Relaxed surfaces of AlNi2Cu (P4/mmm)

Miller indices refer to the conventional cell with roughly a = 7.1 Å, c = 3.5 Å. A slab's termination, or an adsorbate's site, needn't be the most stable one. Unless it was free, the lattice is the bulk crystal's, which may come from another functional.

A (221) slab (20 Al, 20 Cu and 40 Ni atoms), relaxed in RPBE:
80
Lattice="10.1519 0 0 5.076 8.9928 0 0 0 22.5298" pbc="T T F"
Al 2.524 1.643 7.038
Al 7.628 1.643 7.038
Cu 8.876 3.884 7.03
Cu 11.428 3.884 7.03
Al 10.152 6.127 6.973
Cu 8.866 8.386 6.986
Cu 11.438 8.386 6.986
Ni 5.076 1.652 7.123
Ni 3.817 3.902 7.15
Ni 6.335 3.902 7.15
Ni 7.61 6.133 7.148
Ni 12.694 6.133 7.148
Al 5.076 6.153 7.095
Ni 10.152 1.604 7.183
Ni 6.333 8.391 7.176
Ni 13.971 8.391 7.176
Al 5.076 0.202 9.1
Ni 10.152 4.704 9.134
Ni 2.547 0.207 9.166
Ni 7.605 0.207 9.166
Al 10.152 0.189 9.234
Cu 3.795 2.452 9.173
Cu 6.357 2.452 9.173
Ni 8.882 2.456 9.168
Ni 11.422 2.456 9.168
Ni 5.076 4.705 9.198
Al 7.618 4.696 9.168
Al 12.686 4.696 9.168
Ni 6.342 6.947 9.202
Ni 13.962 6.947 9.202
Cu 8.886 6.951 9.15
Cu 11.418 6.951 9.15
Ni 8.883 5.502 11.249
Ni 11.421 5.502 11.249
Ni 10.152 7.776 11.216
Ni 1.269 1.023 11.281
Cu 3.805 1.011 11.25
Cu 6.347 1.011 11.25
Ni 8.883 1.023 11.281
Ni 2.535 3.263 11.265
Al 5.076 3.263 11.265
Ni 7.617 3.263 11.265
Al 10.152 3.263 11.265
Cu 3.805 5.514 11.28
Cu 6.347 5.514 11.28
Ni 5.076 7.742 11.314
Al 7.614 7.759 11.265
Al 12.69 7.759 11.265
Ni 5.076 1.82 13.332
Al 10.152 6.336 13.296
Ni 8.886 8.571 13.328
Ni 11.418 8.571 13.328
Al 2.534 1.829 13.362
Al 7.618 1.829 13.362
Ni 10.152 1.821 13.396
Cu 3.795 4.073 13.357
Cu 6.357 4.073 13.357
Ni 8.882 4.069 13.362
Ni 11.422 4.069 13.362
Al 5.076 6.323 13.43
Ni 7.605 6.318 13.364
Ni 12.699 6.318 13.364
Cu 6.342 8.567 13.38
Cu 13.962 8.567 13.38
Ni 10.152 4.921 15.347
Ni 2.542 0.392 15.382
Al 5.076 0.372 15.435
Ni 7.61 0.392 15.382
Ni 3.817 2.623 15.38
Ni 6.335 2.623 15.38
Ni 5.076 4.873 15.407
Ni 8.895 7.127 15.354
Ni 11.409 7.127 15.354
Cu 8.876 2.641 15.5
Cu 11.428 2.641 15.5
Al 7.628 4.882 15.492
Al 12.675 4.882 15.492
Cu 6.362 7.132 15.544
Cu 13.942 7.132 15.544
Al 10.152 0.398 15.557

A (221) slab with C added as an adsorbate (20 Al, 1 C, 20 Cu and 40 Ni atoms), relaxed in RPBE with the first 48 atoms held:
81
Lattice="10.1519 0 0 5.076 8.9928 0 0 0 22.5298" pbc="T T F"
Al 10.152 6.127 5.723
Cu 8.866 8.386 5.736
Cu 11.438 8.386 5.736
Al 2.524 1.643 5.788
Al 7.628 1.643 5.788
Cu 8.876 3.884 5.78
Cu 11.428 3.884 5.78
Al 5.076 6.153 5.845
Ni 10.152 1.604 5.933
Ni 5.076 1.652 5.873
Ni 3.817 3.902 5.9
Ni 6.335 3.902 5.9
Ni 7.61 6.133 5.898
Ni 12.694 6.133 5.898
Ni 6.333 8.391 5.926
Ni 13.971 8.391 5.926
Ni 2.547 0.207 7.916
Al 5.076 0.202 7.85
Ni 7.605 0.207 7.916
Cu 3.795 2.452 7.923
Cu 6.357 2.452 7.923
Ni 8.882 2.456 7.918
Ni 11.422 2.456 7.918
Ni 5.076 4.705 7.948
Al 7.618 4.696 7.918
Ni 10.152 4.704 7.884
Al 12.686 4.696 7.918
Cu 8.886 6.951 7.9
Cu 11.418 6.951 7.9
Al 10.152 0.189 7.984
Ni 6.342 6.947 7.952
Ni 13.962 6.947 7.952
Ni 1.269 1.023 10.031
Cu 3.805 1.011 10
Cu 6.347 1.011 10
Ni 8.883 1.023 10.031
Ni 2.535 3.263 10.015
Al 5.076 3.263 10.015
Ni 7.617 3.263 10.015
Al 10.152 3.263 10.015
Cu 3.805 5.514 10.03
Cu 6.347 5.514 10.03
Ni 8.883 5.502 9.999
Ni 11.421 5.502 9.999
Al 7.614 7.759 10.015
Ni 10.152 7.776 9.966
Al 12.69 7.759 10.015
Ni 5.076 7.742 10.064
Al 10.152 6.327 12.034
Al 2.53 1.826 12.107
Ni 5.076 1.825 12.069
Al 7.622 1.826 12.107
Ni 10.152 1.818 12.149
Cu 3.799 4.068 12.091
Cu 6.353 4.068 12.091
Ni 8.885 4.081 12.127
Ni 11.419 4.081 12.127
Ni 7.616 6.311 12.132
Ni 12.687 6.311 12.132
Cu 6.343 8.562 12.13
Ni 8.896 8.557 12.092
Ni 11.408 8.557 12.092
Cu 13.961 8.562 12.13
Al 5.076 6.324 12.172
Ni 2.528 0.406 14.138
Ni 7.624 0.406 14.138
Ni 3.812 2.618 14.119
Ni 6.34 2.618 14.119
Ni 5.076 4.87 14.143
Al 5.076 0.432 14.163
Al 7.57 4.835 14.224
Al 12.734 4.835 14.224
Ni 10.152 4.858 14.195
Ni 8.845 7.16 14.189
Ni 11.459 7.16 14.189
Al 10.152 0.397 14.329
Cu 8.871 2.621 14.263
Cu 11.433 2.621 14.263
Cu 6.341 7.129 14.299
Cu 13.963 7.129 14.299
C 10.152 6.386 15.098

A (221) slab with C added as an adsorbate (20 Al, 1 C, 20 Cu and 40 Ni atoms), relaxed in RPBE with the first 48 atoms held:
81
Lattice="10.1519 0 0 5.076 8.9928 0 0 0 22.5298" pbc="T T F"
Al 10.152 6.127 5.723
Cu 8.866 8.386 5.736
Cu 11.438 8.386 5.736
Al 2.524 1.643 5.788
Al 7.628 1.643 5.788
Cu 8.876 3.884 5.78
Cu 11.428 3.884 5.78
Al 5.076 6.153 5.845
Ni 10.152 1.604 5.933
Ni 5.076 1.652 5.873
Ni 3.817 3.902 5.9
Ni 6.335 3.902 5.9
Ni 7.61 6.133 5.898
Ni 12.694 6.133 5.898
Ni 6.333 8.391 5.926
Ni 13.971 8.391 5.926
Ni 2.547 0.207 7.916
Al 5.076 0.202 7.85
Ni 7.605 0.207 7.916
Cu 3.795 2.452 7.923
Cu 6.357 2.452 7.923
Ni 8.882 2.456 7.918
Ni 11.422 2.456 7.918
Ni 5.076 4.705 7.948
Al 7.618 4.696 7.918
Ni 10.152 4.704 7.884
Al 12.686 4.696 7.918
Cu 8.886 6.951 7.9
Cu 11.418 6.951 7.9
Al 10.152 0.189 7.984
Ni 6.342 6.947 7.952
Ni 13.962 6.947 7.952
Ni 1.269 1.023 10.031
Cu 3.805 1.011 10
Cu 6.347 1.011 10
Ni 8.883 1.023 10.031
Ni 2.535 3.263 10.015
Al 5.076 3.263 10.015
Ni 7.617 3.263 10.015
Al 10.152 3.263 10.015
Cu 3.805 5.514 10.03
Cu 6.347 5.514 10.03
Ni 8.883 5.502 9.999
Ni 11.421 5.502 9.999
Al 7.614 7.759 10.015
Ni 10.152 7.776 9.966
Al 12.69 7.759 10.015
Ni 5.076 7.742 10.064
Al 10.152 6.336 12.045
Al 2.525 1.824 12.095
Ni 5.076 1.824 12.099
Al 7.627 1.824 12.095
Ni 10.152 1.824 12.138
Cu 3.797 4.068 12.141
Cu 6.355 4.068 12.141
Ni 8.881 4.069 12.109
Ni 11.423 4.069 12.109
Ni 7.601 6.319 12.109
Ni 12.703 6.319 12.109
Cu 6.339 8.569 12.125
Ni 8.883 8.572 12.076
Ni 11.421 8.572 12.076
Cu 13.965 8.569 12.125
Al 5.076 6.332 12.161
Ni 2.545 0.405 14.119
Ni 7.607 0.405 14.119
Ni 10.152 4.923 14.098
Ni 8.895 7.131 14.101
Ni 11.409 7.131 14.101
Al 5.076 0.326 14.174
Cu 8.877 2.646 14.24
Cu 11.427 2.646 14.24
Al 7.684 4.924 14.236
Al 12.62 4.924 14.236
Al 10.152 0.406 14.308
Ni 3.81 2.624 14.276
Ni 6.342 2.624 14.276
Ni 5.076 4.873 14.3
Cu 6.359 7.138 14.284
Cu 13.945 7.138 14.284
C 5.076 3.37 15.285

A (221) slab with O added as an adsorbate (20 Al, 20 Cu, 40 Ni and 1 O atoms), relaxed in RPBE with the first 48 atoms held:
81
Lattice="10.1519 0 0 5.076 8.9928 0 0 0 22.5298" pbc="T T F"
Al 10.152 6.127 5.723
Cu 8.866 8.386 5.736
Cu 11.438 8.386 5.736
Al 2.524 1.643 5.788
Al 7.628 1.643 5.788
Cu 8.876 3.884 5.78
Cu 11.428 3.884 5.78
Al 5.076 6.153 5.845
Ni 10.152 1.604 5.933
Ni 5.076 1.652 5.873
Ni 3.817 3.902 5.9
Ni 6.335 3.902 5.9
Ni 7.61 6.133 5.898
Ni 12.694 6.133 5.898
Ni 6.333 8.391 5.926
Ni 13.971 8.391 5.926
Ni 2.547 0.207 7.916
Al 5.076 0.202 7.85
Ni 7.605 0.207 7.916
Cu 3.795 2.452 7.923
Cu 6.357 2.452 7.923
Ni 8.882 2.456 7.918
Ni 11.422 2.456 7.918
Ni 5.076 4.705 7.948
Al 7.618 4.696 7.918
Ni 10.152 4.704 7.884
Al 12.686 4.696 7.918
Cu 8.886 6.951 7.9
Cu 11.418 6.951 7.9
Al 10.152 0.189 7.984
Ni 6.342 6.947 7.952
Ni 13.962 6.947 7.952
Ni 1.269 1.023 10.031
Cu 3.805 1.011 10
Cu 6.347 1.011 10
Ni 8.883 1.023 10.031
Ni 2.535 3.263 10.015
Al 5.076 3.263 10.015
Ni 7.617 3.263 10.015
Al 10.152 3.263 10.015
Cu 3.805 5.514 10.03
Cu 6.347 5.514 10.03
Ni 8.883 5.502 9.999
Ni 11.421 5.502 9.999
Al 7.614 7.759 10.015
Ni 10.152 7.776 9.966
Al 12.69 7.759 10.015
Ni 5.076 7.742 10.064
Al 2.53 1.829 12.108
Ni 5.067 1.821 12.07
Al 7.612 1.827 12.1
Ni 10.155 1.82 12.13
Cu 3.791 4.067 12.095
Cu 6.356 4.073 12.114
Ni 8.877 4.075 12.137
Ni 11.411 4.086 12.124
Ni 7.607 6.305 12.142
Al 10.144 6.326 12.071
Ni 12.701 6.316 12.106
Cu 6.347 8.568 12.117
Ni 8.896 8.554 12.093
Ni 11.416 8.572 12.069
Cu 13.963 8.568 12.128
Al 5.075 6.322 12.166
Ni 2.533 0.399 14.126
Ni 7.606 0.386 14.129
Ni 3.811 2.619 14.122
Ni 6.33 2.609 14.12
Ni 5.057 4.872 14.139
Ni 11.439 7.152 14.085
Al 5.072 0.385 14.171
Cu 8.868 2.589 14.214
Cu 11.423 2.633 14.24
Ni 10.191 4.885 14.173
Al 12.68 4.871 14.222
Ni 8.883 7.186 14.178
Al 10.152 0.399 14.303
Cu 13.937 7.129 14.291
Cu 6.318 7.153 14.254
Al 7.535 4.814 14.356
O 8.843 5.64 15.298

A (221) slab with O added as an adsorbate (20 Al, 20 Cu, 40 Ni and 1 O atoms), relaxed in RPBE with the first 48 atoms held:
81
Lattice="10.1519 0 0 5.076 8.9928 0 0 0 22.5298" pbc="T T F"
Al 10.152 6.127 5.723
Cu 8.866 8.386 5.736
Cu 11.438 8.386 5.736
Al 2.524 1.643 5.788
Al 7.628 1.643 5.788
Cu 8.876 3.884 5.78
Cu 11.428 3.884 5.78
Al 5.076 6.153 5.845
Ni 10.152 1.604 5.933
Ni 5.076 1.652 5.873
Ni 3.817 3.902 5.9
Ni 6.335 3.902 5.9
Ni 7.61 6.133 5.898
Ni 12.694 6.133 5.898
Ni 6.333 8.391 5.926
Ni 13.971 8.391 5.926
Ni 2.547 0.207 7.916
Al 5.076 0.202 7.85
Ni 7.605 0.207 7.916
Cu 3.795 2.452 7.923
Cu 6.357 2.452 7.923
Ni 8.882 2.456 7.918
Ni 11.422 2.456 7.918
Ni 5.076 4.705 7.948
Al 7.618 4.696 7.918
Ni 10.152 4.704 7.884
Al 12.686 4.696 7.918
Cu 8.886 6.951 7.9
Cu 11.418 6.951 7.9
Al 10.152 0.189 7.984
Ni 6.342 6.947 7.952
Ni 13.962 6.947 7.952
Ni 1.269 1.023 10.031
Cu 3.805 1.011 10
Cu 6.347 1.011 10
Ni 8.883 1.023 10.031
Ni 2.535 3.263 10.015
Al 5.076 3.263 10.015
Ni 7.617 3.263 10.015
Al 10.152 3.263 10.015
Cu 3.805 5.514 10.03
Cu 6.347 5.514 10.03
Ni 8.883 5.502 9.999
Ni 11.421 5.502 9.999
Al 7.614 7.759 10.015
Ni 10.152 7.776 9.966
Al 12.69 7.759 10.015
Ni 5.076 7.742 10.064
Al 10.155 6.339 12.039
Al 2.536 1.831 12.097
Ni 5.102 1.808 12.091
Al 7.614 1.839 12.114
Ni 10.152 1.821 12.128
Cu 3.804 4.08 12.112
Cu 6.364 4.074 12.132
Ni 8.877 4.079 12.135
Ni 11.429 4.066 12.095
Ni 7.601 6.308 12.14
Ni 12.707 6.313 12.116
Cu 6.341 8.574 12.112
Ni 8.884 8.577 12.066
Ni 11.421 8.562 12.073
Cu 13.963 8.568 12.124
Al 5.087 6.316 12.182
Ni 2.531 0.398 14.124
Ni 7.594 0.397 14.113
Ni 3.764 2.587 14.109
Ni 10.183 4.932 14.089
Ni 8.915 7.146 14.097
Ni 11.418 7.133 14.1
Al 5.061 0.358 14.185
Ni 6.299 2.593 14.22
Cu 8.91 2.622 14.212
Cu 11.42 2.637 14.246
Ni 5.011 4.868 14.231
Al 12.654 4.877 14.244
Al 10.146 0.402 14.298
Al 7.756 4.973 14.325
Cu 13.933 7.139 14.276
Cu 6.365 7.189 14.253
O 6.453 4.165 15.276

A (221) slab with O added as an adsorbate (20 Al, 20 Cu, 40 Ni and 1 O atoms), relaxed in RPBE with the first 48 atoms held:
81
Lattice="10.1519 0 0 5.076 8.9928 0 0 0 22.5298" pbc="T T F"
Al 10.152 6.127 5.723
Cu 8.866 8.386 5.736
Cu 11.438 8.386 5.736
Al 2.524 1.643 5.788
Al 7.628 1.643 5.788
Cu 8.876 3.884 5.78
Cu 11.428 3.884 5.78
Al 5.076 6.153 5.845
Ni 10.152 1.604 5.933
Ni 5.076 1.652 5.873
Ni 3.817 3.902 5.9
Ni 6.335 3.902 5.9
Ni 7.61 6.133 5.898
Ni 12.694 6.133 5.898
Ni 6.333 8.391 5.926
Ni 13.971 8.391 5.926
Ni 2.547 0.207 7.916
Al 5.076 0.202 7.85
Ni 7.605 0.207 7.916
Cu 3.795 2.452 7.923
Cu 6.357 2.452 7.923
Ni 8.882 2.456 7.918
Ni 11.422 2.456 7.918
Ni 5.076 4.705 7.948
Al 7.618 4.696 7.918
Ni 10.152 4.704 7.884
Al 12.686 4.696 7.918
Cu 8.886 6.951 7.9
Cu 11.418 6.951 7.9
Al 10.152 0.189 7.984
Ni 6.342 6.947 7.952
Ni 13.962 6.947 7.952
Ni 1.269 1.023 10.031
Cu 3.805 1.011 10
Cu 6.347 1.011 10
Ni 8.883 1.023 10.031
Ni 2.535 3.263 10.015
Al 5.076 3.263 10.015
Ni 7.617 3.263 10.015
Al 10.152 3.263 10.015
Cu 3.805 5.514 10.03
Cu 6.347 5.514 10.03
Ni 8.883 5.502 9.999
Ni 11.421 5.502 9.999
Al 7.614 7.759 10.015
Ni 10.152 7.776 9.966
Al 12.69 7.759 10.015
Ni 5.076 7.742 10.064
Al 10.156 6.33 12.041
Al 2.528 1.819 12.13
Ni 5.078 1.822 12.072
Al 7.616 1.827 12.1
Ni 11.434 4.041 12.136
Cu 3.797 4.073 12.097
Cu 6.361 4.078 12.103
Ni 8.885 4.08 12.098
Ni 7.609 6.329 12.099
Ni 12.699 6.322 12.099
Ni 8.883 8.589 12.092
Ni 11.421 8.565 12.067
Cu 13.97 8.571 12.14
Ni 10.141 1.82 12.158
Al 5.075 6.327 12.167
Cu 6.337 8.587 12.169
Ni 7.6 0.397 14.12
Ni 3.849 2.645 14.11
Ni 6.331 2.63 14.123
Ni 10.151 4.923 14.095
Ni 8.909 7.111 14.092
Ni 11.411 7.125 14.092
Ni 2.607 0.354 14.207
Al 5.094 0.367 14.166
Cu 8.84 2.666 14.21
Ni 5.076 4.875 14.15
Al 7.635 4.888 14.23
Al 12.681 4.907 14.219
Cu 11.424 2.705 14.308
Cu 6.366 7.087 14.255
Cu 13.943 7.136 14.277
Al 10.06 0.389 14.429
O 1.267 1.031 15.398
